Relaxed surfaces of CHf2Cl2 (P-3m1)

Miller indices refer to the conventional cell with roughly a = 3.4 Å, c = 8.9 Å. A slab's termination, or an adsorbate's site, needn't be the most stable one. Unless it was free, the lattice is the bulk crystal's, which may come from another functional.

A (0001) slab (2 C, 4 Cl and 4 Hf atoms), relaxed in r2SCAN+D4:
10
Lattice="3.3882 0 0 -1.6941 2.9343 0 0 0 29.9255" pbc="T T F"
Cl 0 1.956 7.498
Hf 1.694 0.978 9.276
C 0 0 10.439
Hf 0 1.956 11.602
Cl 1.694 0.978 13.378
Cl 0 1.956 16.548
Hf 1.694 0.978 18.324
C 0 0 19.487
Hf 0 1.956 20.649
Cl 1.694 0.978 22.427
